Relaxed structures from a DFT study of Ga on Al's site at the threading screw (c-type) dislocation in AlN (P63mc)

They can include metastable forms and reference structures, such as a clean host or a free molecule. Learned potentials proposed many of the starting structures, and made any amorphous part.

The defect in the dipole's cell (Al335GaN336), relaxed in r2SCAN:
672
Lattice="17.0646 -18.8737 2.4891 20.2065 18.8737 -2.4891 0 0 9.9566" pbc="T T T"
N 26.644 11.684 -1.418
N 17.379 11.67 -1.331
N 15.845 14.324 -1.319
N 20.46 11.692 -1.206
N 23.553 11.694 -1.236
N 18.911 14.405 -1.103
N 22.006 14.404 -1.052
Al 14.231 9.886 -1.022
Al 26.671 9.882 -0.874
Al 15.802 7.221 -0.823
Al 17.353 9.881 -0.765
Al 15.798 12.536 -0.825
N 20.45 17.11 -0.8
Al 25.117 7.191 -0.745
Al 20.454 9.887 -0.654
Al 23.561 9.889 -0.69
Al 25.118 12.58 -0.676
Al 17.349 4.503 -0.554
Al 18.902 7.189 -0.646
Al 22.01 7.189 -0.619
Al 18.899 12.584 -0.625
Al 22.007 12.585 -0.575
Al 20.456 4.496 -0.462
Al 23.574 4.492 -0.515
Al 17.339 15.272 -0.52
Al 20.452 15.278 -0.393
Al 18.905 1.809 -0.227
Al 22.018 1.805 -0.215
N 4.913 4.507 -0.11
N 31.192 1.864 -0.012
Al 23.525 -0.886 0.123
Al 1.799 0.886 0.085
Al 4.896 0.884 0.088
Al 35.956 0.884 0.13
N 7.98 4.615 0.095
Al 14.121 -0.921 0.201
Al 7.939 0.929 0.249
N 9.334 2.075 0.172
N 32.836 4.522 0.209
Al 26.568 -0.932 0.304
Al 32.763 0.927 0.256
N 9.598 7.206 0.402
Al 15.77 -3.578 0.496
Al 25.078 -3.599 0.534
Al 6.453 3.597 0.479
N 11.156 9.89 0.545
N 11.068 -4.498 0.601
N 11.159 4.503 0.588
N 29.787 -4.502 0.672
Al 29.689 -1.506 0.733
Al 11.063 1.5 0.673
N 29.718 4.51 0.68
Al 12.668 -3.526 0.825
Al 7.979 6.349 0.807
N 12.71 7.203 0.761
Al 26.6 -6.349 0.897
Al 31.317 3.531 0.896
Al 9.447 3.772 0.882
N 28.189 7.194 0.88
N 14.259 9.899 0.88
Al 28.072 -3.773 0.955
N 12.874 1.961 1.04
N 26.633 9.879 1.026
N 7.978 -4.484 1.055
N 31.505 -1.958 1.102
N 26.617 4.49 1.121
N 14.282 4.553 1.098
N 15.818 7.21 1.078
N 17.362 9.899 1.134
N 15.806 12.601 1.07
Al 11.133 -6.282 1.179
N 9.562 -1.735 1.221
Al 11.118 6.303 1.167
N 25.082 7.19 1.15
N 20.451 9.895 1.247
N 23.541 9.897 1.209
N 25.091 12.597 1.226
Al 9.574 -8.987 1.319
Al 29.74 -6.299 1.271
N 4.901 -4.474 1.345
N 28.202 1.741 1.287
N 17.347 4.473 1.346
Al 29.785 6.288 1.28
N 18.902 7.182 1.255
N 21.996 7.184 1.282
Al 12.673 8.997 1.319
N 18.905 12.608 1.274
N 21.997 12.603 1.324
N 20.444 4.472 1.439
N 23.544 4.475 1.388
N 17.349 15.314 1.371
Al 9.565 -3.616 1.511
N 6.428 -1.773 1.526
Al 28.223 8.984 1.466
Al 14.221 11.689 1.474
N 20.448 15.305 1.505
Al 8.017 -6.298 1.551
Al 31.333 -3.675 1.632
N 34.404 -1.744 1.627
N 15.77 1.748 1.582
N 25.069 1.772 1.581
Al 28.214 3.627 1.561
Al 12.704 3.681 1.559
Al 14.237 6.344 1.576
Al 26.662 6.3 1.637
Al 15.787 9.006 1.622
N 3.348 -1.768 1.666
N 18.881 1.768 1.674
N 21.986 1.769 1.686
Al 25.105 8.985 1.718
Al 17.339 11.689 1.747
Al 26.652 11.653 1.665
Al 15.763 14.39 1.734
Al 17.335 6.296 1.814
Al 18.894 8.989 1.8
Al 22.001 8.989 1.835
Al 23.554 11.685 1.841
Al 6.468 -3.608 1.914
Al 15.773 3.606 1.917
Al 20.446 6.292 1.915
Al 23.555 6.294 1.863
Al 20.445 11.687 1.869
N 17.304 -0.93 1.995
N 20.426 -0.925 1.988
N 23.529 -0.932 2.029
N 1.794 0.926 1.986
N 4.899 0.931 1.993
N 35.945 0.934 2.025
Al 25.111 3.608 1.967
Al 18.881 14.385 1.972
Al 21.999 14.38 2.025
Al 3.357 -3.599 2.073
N 14.097 -0.976 2.121
N 7.944 0.942 2.114
Al 18.885 3.6 2.078
Al 21.996 3.6 2.095
Al 7.881 -0.885 2.223
N 26.573 -0.948 2.167
Al 32.772 -0.941 2.243
Al 10.671 -0.716 2.203
Al 14.137 0.947 2.189
N 32.742 0.98 2.175
N 18.867 -14.375 2.328
N 18.873 -3.611 2.264
N 21.986 -3.613 2.285
Al 4.891 -0.91 2.334
Al 29.314 0.715 2.263
Al 17.317 0.91 2.339
Al 26.516 0.876 2.289
Al 20.435 17.071 2.271
N 15.745 -14.371 2.419
N 20.43 -6.295 2.443
N 15.754 -3.616 2.392
N 25.097 -3.625 2.439
Al 1.797 -0.907 2.373
Al 35.953 -0.906 2.37
Al 20.43 0.909 2.375
Al 23.525 0.909 2.369
N 10.973 1 2.434
N 6.472 3.622 2.385
N 17.316 -11.685 2.512
N 20.426 -11.679 2.484
N 18.874 -8.988 2.52
N 17.32 -6.297 2.494
N 23.544 -6.305 2.542
N 29.595 -1.006 2.491
N 23.522 -11.647 2.605
N 15.768 -8.997 2.632
N 21.981 -8.979 2.555
N 14.203 -11.669 2.69
N 25.099 -8.998 2.738
N 14.21 -6.336 2.692
N 12.639 -3.679 2.73
Al 15.743 -1.767 2.731
Al 18.87 -1.781 2.67
Al 21.977 -1.784 2.691
Al 3.35 1.783 2.671
N 9.552 3.698 2.741
N 8.024 6.327 2.707
N 26.645 -6.328 2.796
N 28.175 -3.7 2.814
Al 25.06 -1.79 2.822
Al 6.433 1.786 2.773
Al 34.387 1.771 2.776
N 31.29 3.689 2.801
Al 17.316 -15.293 2.871
Al 20.419 -15.295 2.853
N 12.644 -8.987 2.885
Al 20.429 -4.478 2.919
Al 14.211 -15.291 3.037
Al 18.875 -12.596 3.031
N 11.078 -11.671 2.993
Al 17.329 -4.477 2.97
Al 23.529 -4.487 3.008
Al 9.491 1.852 3.045
Al 4.906 4.486 2.966
Al 15.774 -12.593 3.132
Al 21.969 -12.587 3.079
Al 17.334 -9.897 3.144
Al 20.426 -9.887 3.108
Al 18.882 -7.184 3.073
Al 21.975 -7.178 3.102
N 11.085 -6.299 3.08
Al 28.119 -1.854 3.112
N 11.159 6.279 3.068
Al 23.513 -9.872 3.225
N 9.534 -8.986 3.217
Al 15.792 -7.202 3.195
N 29.779 -6.279 3.172
Al 14.244 -4.535 3.178
Al 7.976 4.524 3.227
Al 32.895 4.541 3.248
N 29.742 6.314 3.181
N 12.711 8.974 3.219
Al 14.232 -9.885 3.324
Al 25.068 -7.201 3.284
Al 26.599 -4.524 3.299
Al 12.727 -1.956 3.317
Al 12.673 -12.577 3.376
N 9.423 -3.722 3.38
Al 31.376 1.964 3.382
N 28.08 3.787 3.422
N 28.192 8.996 3.366
N 14.265 11.677 3.372
Al 26.633 -9.878 3.476
Al 12.68 -7.197 3.477
N 7.956 -6.327 3.451
N 31.297 -3.522 3.53
N 12.672 3.525 3.457
N 14.251 6.274 3.471
N 26.605 6.343 3.539
Al 9.566 7.193 3.473
N 15.81 8.978 3.52
Al 11.125 -9.89 3.622
Al 28.186 -7.188 3.587
N 25.08 9 3.618
Al 11.124 9.889 3.625
N 17.367 11.682 3.642
N 26.635 11.674 3.566
N 15.833 14.387 3.616
Al 11.101 -4.51 3.666
Al 11.075 4.498 3.686
Al 29.763 4.526 3.745
N 17.35 6.269 3.713
N 18.907 8.977 3.699
N 21.998 8.985 3.736
N 23.548 11.701 3.742
Al 9.567 -7.205 3.837
Al 29.701 -4.494 3.768
N 6.426 -3.575 3.824
N 10.963 -1.373 3.799
N 15.789 3.563 3.807
N 20.446 6.273 3.814
N 23.536 6.279 3.766
N 20.456 11.692 3.771
N 29.634 1.346 3.863
N 25.08 3.574 3.88
Al 12.664 7.191 3.85
Al 28.218 7.209 3.949
N 18.91 14.399 3.875
N 22.008 14.406 3.927
N 3.337 -3.571 3.973
N 18.888 3.573 3.977
N 21.985 3.572 3.995
Al 14.227 9.885 3.958
N 7.902 -0.867 4.069
N 26.495 0.817 4.143
N 14.128 0.867 4.104
Al 26.662 9.88 4.108
Al 15.79 12.575 4.13
Al 7.966 -4.592 4.171
Al 9.286 -2.053 4.205
N 4.877 -0.876 4.233
N 32.761 -0.862 4.159
N 17.311 0.877 4.232
Al 14.2 4.488 4.152
Al 26.609 4.607 4.241
Al 15.778 7.192 4.155
Al 25.089 7.224 4.236
Al 17.34 9.883 4.208
N 20.467 17.107 4.172
Al 31.1 -1.762 4.327
N 1.788 -0.877 4.271
N 35.943 -0.872 4.263
N 20.424 0.879 4.273
N 23.506 0.874 4.269
Al 12.464 1.767 4.261
Ga 27.885 2.085 4.253
Al 18.887 7.188 4.33
Al 20.447 9.888 4.324
Al 23.551 9.899 4.289
Al 25.117 12.584 4.302
Al 4.899 -4.501 4.423
Al 17.316 4.494 4.421
Al 21.995 7.194 4.36
Al 18.896 12.581 4.352
Al 22.005 12.588 4.403
Al 20.435 4.497 4.515
Al 23.542 4.502 4.464
Al 17.345 15.267 4.456
N 15.809 -1.823 4.626
N 18.897 -1.81 4.569
N 22.009 -1.812 4.592
Al 34.345 -1.798 4.648
N 3.378 1.81 4.572
Al 15.71 1.803 4.602
Al 20.456 15.277 4.582
Al 3.342 -1.806 4.75
Al 6.429 -1.807 4.663
N 25.143 -1.819 4.725
N 6.516 1.809 4.674
Al 18.863 1.807 4.744
Al 25.047 1.805 4.721
N 34.447 1.83 4.672
N 17.311 -15.259 4.771
N 20.425 -15.261 4.753
N 20.445 -4.498 4.819
Al 21.972 1.807 4.771
N 14.194 -15.252 4.932
N 18.877 -12.577 4.931
N 17.335 -4.505 4.869
N 23.567 -4.505 4.911
N 9.698 1.856 4.902
N 4.938 4.498 4.869
N 15.762 -12.572 5.032
N 21.986 -12.57 4.98
N 17.33 -9.894 5.044
N 20.437 -9.883 5.009
N 18.886 -7.194 4.973
N 21.997 -7.188 5.003
N 28.326 -1.864 4.971
N 23.543 -9.876 5.124
N 15.791 -7.224 5.093
N 14.269 -4.611 5.073
Al 17.351 -0.882 5.067
Al 20.447 -0.884 5.066
Al 23.56 -0.885 5.113
Al 1.818 0.886 5.063
Al 4.933 0.882 5.077
Al 35.992 0.887 5.097
N 8.057 4.514 5.117
N 32.911 4.624 5.145
Al 17.308 -17.089 5.174
N 14.213 -9.872 5.223
N 25.111 -7.204 5.182
N 26.686 -4.522 5.19
N 12.914 -2.071 5.15
Al 14.309 -0.925 5.227
Al 26.751 -0.939 5.245
Al 8.127 0.923 5.178
N 31.559 2.085 5.218
N 12.654 -12.531 5.267
Al 18.893 -3.578 5.343
Al 32.951 0.934 5.285
Al 18.873 -14.394 5.406
N 26.669 -9.888 5.375
N 12.651 -7.2 5.38
Al 21.996 -3.581 5.363
N 9.611 7.193 5.371
Al 15.771 -14.393 5.498
N 11.094 -9.88 5.523
N 28.237 -7.203 5.485
Al 20.437 -6.277 5.522
Al 15.795 -3.594 5.458
Al 25.101 -3.587 5.53
Al 6.477 3.58 5.474
N 11.158 9.881 5.525
Al 17.333 -11.695 5.59
Al 20.426 -11.688 5.562
Al 18.885 -8.985 5.598
Al 21.978 -8.976 5.636
Al 17.343 -6.284 5.568
Al 23.539 -6.282 5.624
N 11.089 -4.498 5.566
N 11.18 4.5 5.579
N 29.73 4.503 5.648
Al 23.513 -11.671 5.693
Al 15.799 -8.999 5.712
N 9.538 -7.195 5.737
N 29.81 -4.504 5.662
Al 11.184 -1.497 5.651
Al 29.824 1.5 5.71
N 12.707 7.189 5.747
Al 14.238 -11.67 5.763
Al 25.082 -8.989 5.816
Al 14.271 -6.345 5.785
Al 9.58 3.527 5.803
Al 8.019 6.293 5.778
Al 26.641 -6.297 5.868
Al 12.801 -3.768 5.859
Al 28.207 -3.533 5.877
Al 31.447 3.775 5.933
N 28.188 7.21 5.851
N 14.262 9.88 5.857
Al 12.682 -8.99 5.963
N 9.374 -1.957 6.017
N 14.27 4.485 6.034
N 26.644 9.902 6.008
N 15.846 12.542 6.03
Al 11.13 -11.671 6.08
Al 11.131 -6.298 6.144
N 7.965 -4.548 6.075
N 28.019 1.947 6.12
N 26.613 4.553 6.146
N 15.812 7.186 6.05
N 25.08 7.212 6.136
N 17.37 9.874 6.107
N 12.686 1.737 6.2
Al 11.115 6.283 6.158
Al 29.779 6.303 6.247
N 18.905 7.176 6.231
N 20.456 9.891 6.225
N 23.544 9.906 6.189
N 25.104 12.609 6.202
Al 9.575 -8.988 6.294
Al 29.738 -6.284 6.262
N 4.9 -4.468 6.323
N 31.323 -1.736 6.265
N 17.348 4.475 6.324
N 21.998 7.184 6.261
Al 12.675 8.985 6.297
N 18.917 12.596 6.254
N 22.007 12.605 6.303
N 20.449 4.471 6.417
N 23.546 4.473 6.364
Al 28.23 8.999 6.445
Al 14.238 11.668 6.441
N 17.381 15.298 6.366
Al 9.543 -3.677 6.537
N 15.819 1.775 6.506
Al 12.682 3.618 6.49
Al 14.231 6.299 6.53
N 20.469 15.304 6.481
Al 8.011 -6.338 6.553
Al 31.31 -3.617 6.562
N 34.453 -1.773 6.552
N 6.477 -1.744 6.559
N 25.108 1.748 6.613
N 18.898 1.77 6.646
Al 28.189 3.678 6.618
Al 26.66 6.344 6.64
Al 15.788 8.986 6.594
Al 26.677 11.688 6.643
N 3.365 -1.764 6.651
N 22.002 1.767 6.672
Al 25.11 9.005 6.701
Al 17.362 11.654 6.724
Al 15.844 14.282 6.732
Al 17.338 6.294 6.792
Al 23.558 6.295 6.842
Al 18.902 8.978 6.778
Al 22.007 8.989 6.813
Al 20.458 11.682 6.849
Al 23.566 11.693 6.82
Al 6.474 -3.602 6.894
Al 15.78 3.61 6.894
Al 25.116 3.604 6.949
Al 20.45 6.29 6.893
N 17.349 -0.929 6.973
N 20.453 -0.925 6.967
N 23.573 -0.933 7.008
N 1.821 0.927 6.964
N 4.943 0.933 6.972
N 35.99 0.934 7.002
Al 18.913 14.373 6.953
Al 22.018 14.381 7.003
N 17.328 -17.059 7.073
Al 3.361 -3.596 7.055
N 14.303 -0.94 7.093
N 32.95 0.942 7.148
N 8.151 0.978 7.099
Al 18.892 3.601 7.053
Al 22.004 3.598 7.077
N 18.889 -3.611 7.244
N 26.774 -0.986 7.162
Al 8.11 -0.944 7.167
Al 30.212 -0.717 7.245
Al 11.576 0.718 7.181
Al 14.366 0.887 7.202
Al 26.734 0.932 7.23
N 18.882 -14.375 7.307
N 22.002 -3.615 7.262
Al 4.929 -0.907 7.316
Al 33 -0.885 7.255
Al 35.992 -0.907 7.343
Al 17.355 0.912 7.314
Al 20.474 17.069 7.255
N 15.769 -14.362 7.398
N 20.439 -6.298 7.422
N 15.777 -3.619 7.364
N 25.119 -3.624 7.425
N 11.274 -0.998 7.413
Al 1.815 -0.907 7.351
Al 20.449 0.909 7.354
Al 23.561 0.907 7.355
N 6.493 3.618 7.369
N 17.327 -11.681 7.49
N 20.438 -11.683 7.463
N 18.882 -8.989 7.498
N 21.991 -8.988 7.535
N 17.33 -6.299 7.469
N 23.552 -6.304 7.523
N 29.927 1.001 7.475
N 23.547 -11.678 7.589
N 15.778 -8.987 7.611
Al 3.376 1.783 7.646
N 14.227 -11.637 7.663
N 25.105 -9.005 7.713
N 14.226 -6.322 7.685
N 12.696 -3.694 7.719
Al 18.898 -1.781 7.652
Al 22.004 -1.784 7.667
Al 6.504 1.769 7.708
N 9.609 3.68 7.709
N 8.037 6.336 7.67
Al 17.332 -15.292 7.85
Al 20.436 -15.296 7.83
N 26.661 -6.342 7.759
N 28.234 -3.688 7.781
Al 15.815 -1.784 7.752
Al 25.129 -1.775 7.76
Al 34.46 1.789 7.797
N 31.344 3.703 7.791
N 12.648 -8.977 7.864
Al 17.343 -4.483 7.945
Al 20.441 -4.48 7.897
Al 4.917 4.478 7.947
Al 14.233 -15.274 7.999
Al 18.884 -12.596 8.01
N 11.09 -11.659 7.983
N 11.09 -6.274 8.046
Al 23.542 -4.483 7.99
Al 12.757 -1.849 8.024
Al 15.785 -12.584 8.107
Al 21.981 -12.597 8.061
Al 17.34 -9.893 8.124
Al 20.433 -9.891 8.087
Al 18.889 -7.185 8.051
Al 21.983 -7.183 8.081
Al 31.403 1.856 8.086
N 11.163 6.299 8.059
N 29.741 6.284 8.147
Al 23.526 -9.89 8.201
N 9.539 -8.966 8.195
Al 15.803 -7.196 8.182
N 29.784 -6.304 8.163
Al 14.273 -4.52 8.205
Al 26.629 -4.54 8.228
Al 8.004 4.536 8.156
N 12.713 8.984 8.196
Al 14.243 -9.866 8.305
Al 25.078 -7.206 8.254
Al 9.52 1.958 8.296
Al 32.921 4.527 8.275
N 28.197 8.982 8.345
N 14.269 11.672 8.342
Al 12.713 -12.521 8.364
N 7.997 -6.269 8.448
N 31.449 -3.725 8.432
N 9.576 -3.521 8.435
Al 28.149 -1.963 8.358
N 12.825 3.724 8.36
N 14.292 6.328 8.431
Al 26.635 -9.891 8.452
Al 12.684 -7.186 8.451
N 28.224 3.529 8.514
N 26.649 6.278 8.534
Al 9.567 7.196 8.457
N 15.822 8.994 8.495
Al 11.127 -9.875 8.604
Al 28.188 -7.199 8.57
Al 11.146 4.511 8.645
N 25.096 8.983 8.598
Al 11.123 9.883 8.603
Al 11.174 -4.493 8.664
Al 29.773 -4.512 8.728
Al 29.823 4.5 8.745
N 17.364 6.278 8.695
N 23.551 6.27 8.741
N 18.916 8.974 8.679
N 22.005 8.981 8.714
Al 9.585 -7.185 8.828
N 6.459 -3.56 8.785
N 29.911 -1.375 8.839
N 11.284 1.374 8.778
N 15.821 3.577 8.804
N 25.105 3.562 8.839
N 20.458 6.272 8.793
Al 12.68 7.205 8.816
Al 28.234 7.191 8.939
N 3.359 -3.57 8.953
N 14.346 0.869 9.049
N 18.911 3.573 8.953
N 22.007 3.572 8.975
Al 8.048 -4.484 9.129
N 8.118 -0.864 9.082
N 32.975 -0.867 9.103
N 26.758 0.862 9.142
Al 31.592 -2.052 9.247
Al 9.783 -1.764 9.239
N 1.819 -0.877 9.249
N 4.935 -0.874 9.209
N 36 -0.874 9.243
N 17.37 0.878 9.213
N 23.576 0.875 9.248
Al 12.961 2.055 9.184
Al 26.689 4.49 9.198
Al 14.281 4.594 9.151
N 20.459 0.88 9.252
Al 28.422 1.763 9.302
Al 4.931 -4.49 9.399
N 3.35 1.812 9.546
Al 6.536 -1.8 9.579
N 18.87 -1.808 9.552
N 21.983 -1.813 9.565
N 6.439 1.825 9.604
Al 15.818 1.809 9.643
Al 25.175 1.8 9.632
N 20.438 -15.261 9.73
Al 3.382 -1.804 9.721
N 15.732 -1.807 9.653
N 25.07 -1.829 9.654
Al 34.451 -1.806 9.687
N 34.371 1.814 9.699
N 17.325 -15.258 9.75
N 17.31 -4.497 9.848
N 20.43 -4.498 9.797
N 14.215 -15.248 9.904
N 18.879 -12.575 9.91
N 23.542 -4.511 9.889
N 12.55 -1.855 9.881
N 15.766 -12.566 10.008
N 21.989 -12.577 9.96
N 17.323 -9.884 10.023
N 20.432 -9.884 9.988
N 18.875 -7.189 9.953
N 21.985 -7.191 9.98
Al 20.429 -0.884 10.044
N 23.536 -9.884 10.098
N 15.766 -7.194 10.079
N 26.607 -4.62 10.124
N 14.19 -4.513 10.096
Al 17.315 -0.879 10.056
Al 17.334 -17.089 10.156
N 14.209 -9.868 10.204
N 25.086 -7.233 10.153
N 27.961 -2.082 10.189
N 12.667 -12.542 10.262
N 12.637 -7.192 10.349
Al 18.876 -3.577 10.321
Al 21.98 -3.58 10.341
Al 18.882 -14.393 10.384
N 26.666 -9.89 10.354
Al 15.782 -14.385 10.473
Al 20.428 -11.689 10.54
N 11.091 -9.882 10.501
N 28.223 -7.208 10.473
Al 20.428 -6.276 10.499
Al 17.334 -11.689 10.568
Al 18.881 -8.982 10.576
Al 21.974 -8.979 10.611
Al 17.331 -6.276 10.551
Al 23.527 -6.289 10.597
Al 23.517 -11.676 10.662
Al 15.788 -8.982 10.692
N 9.541 -7.19 10.724
Al 14.244 -11.667 10.75
Al 25.07 -9.004 10.794
Al 14.229 -6.292 10.757
Al 12.678 -8.982 10.941
Al 11.128 -11.679 11.051
N 17.301 -17.062 12.056
